Relaxed crystal structures

RbCaRhH6 (F-43m), relaxed in r2SCAN:
{"group": "F-43m", "cell": {"a": 7.724}, "sites": [["Rb", "4a", 0, 0, 0], ["Ca", "4b", 0.5, 0.5, 0.5], ["Rh", "4c", 0.25, 0.25, 0.25], ["H", "24g", 0.0348, 0.25, 0.25]]}

Ca2RhH5 (I4mm), relaxed in r2SCAN:
{"group": "I4mm", "cell": {"a": 5.036, "c": 7.345}, "sites": [["Ca", "4b", 0, 0.5, 0.25], ["Rh", "2a", 0, 0, 0.0074], ["H", "8c", 0.2332, 0.2332, 0.9929], ["H", "2a", 0, 0, 0.2479]]}

RbCaRhH6 (F-43m), relaxed in r2SCAN:
{"group": "F-43m", "cell": {"a": 7.92}, "sites": [["Rh", "4a", 0, 0, 0], ["Ca", "4b", 0.5, 0.5, 0.5], ["Rb", "4c", 0.25, 0.25, 0.25], ["H", "24f", 0.2106, 0, 0]]}

Rb3RhH6 (Fm-3m), relaxed in r2SCAN:
{"group": "Fm-3m", "cell": {"a": 8.696}, "sites": [["Rh", "4a", 0, 0, 0], ["Rb", "4b", 0.5, 0.5, 0.5], ["Rb", "8c", 0.25, 0.25, 0.25], ["H", "24e", 0.1914, 0, 0]]}

RbCa2RhH8 (P-3m1), relaxed in r2SCAN:
{"group": "P-3m1", "cell": {"a": 4.877, "c": 9.307}, "sites": [["Rh", "1a", 0, 0, 0], ["Rb", "1b", 0, 0, 0.5], ["Ca", "2d", "1/3", "2/3", 0.1346], ["H", "2d", "1/3", "2/3", 0.3628], ["H", "6i", 0.8399, 0.1601, 0.1016]]}

Ca2RhH7 (R-3m), relaxed in r2SCAN:
{"group": "R-3m", "cell": {"a": 4.887, "c": 20.189}, "sites": [["Rh", "3a", 0, 0, 0], ["H", "3b", 0, 0, 0.5], ["Ca", "6c", 0, 0, 0.3957], ["H", "18h", 0.84, 0.16, 0.0467]]}

Ca2RhH7 (Cmmm), relaxed in r2SCAN:
{"group": "Cmmm", "cell": {"a": 7.05, "b": 7.196, "c": 4.399}, "sites": [["Ca", "4e", 0.25, 0.25, 0], ["Rh", "2c", 0.5, 0, 0.5], ["H", "2a", 0, 0, 0], ["H", "4j", 0, 0.2691, 0.5], ["H", "8o", 0.3239, 0, 0.2635]]}

Ca2RhH7 (Fm-3m), relaxed in r2SCAN:
{"group": "Fm-3m", "cell": {"a": 7.243}, "sites": [["Rh", "4a", 0, 0, 0], ["H", "4b", 0.5, 0.5, 0.5], ["Ca", "8c", 0.25, 0.25, 0.25], ["H", "24e", 0.2303, 0, 0]]}

Rb2RhH7 (Fmm2), relaxed in r2SCAN:
{"group": "Fmm2", "cell": {"a": 9.292, "b": 8.491, "c": 8.367}, "sites": [["Rh", "4a", 0, 0, 0], ["Rb", "8b", 0.25, 0.25, 0.2521], ["H", "8d", 0.1787, 0, 0.0014], ["H", "4a", 0, 0, 0.1948], ["H", "8c", 0, 0.1857, 0.0439], ["H", "8c", 0, 0.098, 0.8387]]}

Ca2RhH7 (Imm2), relaxed in r2SCAN:
{"group": "Imm2", "cell": {"a": 4.726, "b": 7.234, "c": 7.22}, "sites": [["Rh", "2a", 0, 0, 0], ["Ca", "4d", 0, 0.2434, 0.6473], ["H", "2a", 0, 0, 0.4906], ["H", "4d", 0, 0.2299, 0.0009], ["H", "4c", 0.2263, 0, 0.1725], ["H", "4c", 0.2495, 0, 0.8407]]}

Rb3RhH6 (P-3m1), relaxed in r2SCAN:
{"group": "P-3m1", "cell": {"a": 6.126, "c": 6.913}, "sites": [["Rh", "1a", 0, 0, 0], ["Rb", "1b", 0, 0, 0.5], ["Rb", "2d", "1/3", "2/3", 0.1126], ["H", "6i", 0.8719, 0.1281, 0.1421]]}

CaRhH7 (Imm2), relaxed in r2SCAN:
{"group": "Imm2", "cell": {"a": 5.061, "b": 5.518, "c": 6.415}, "sites": [["Rh", "2a", 0, 0, 0], ["Ca", "2b", 0, 0.5, 0.2263], ["H", "8e", 0.2273, 0.2131, 0.9877], ["H", "2a", 0, 0, 0.7534], ["H", "4c", 0.0865, 0, 0.2589]]}

CaRhH7 (Cm), relaxed in r2SCAN:
{"group": "Cm", "cell": {"a": 8.501, "b": 4.782, "c": 4.405, "beta": 108.6}, "sites": [["Rh", "2a", 0, 0, 0], ["Ca", "2a", 0.3844, 0, 0.3261], ["H", "2a", 0.8779, 0, 0.2068], ["H", "4b", 0.1118, 0.2388, 0.2417], ["H", "4b", 0.8742, 0.2415, 0.7857], ["H", "4b", 0.1215, 0.0914, 0.7749]]}
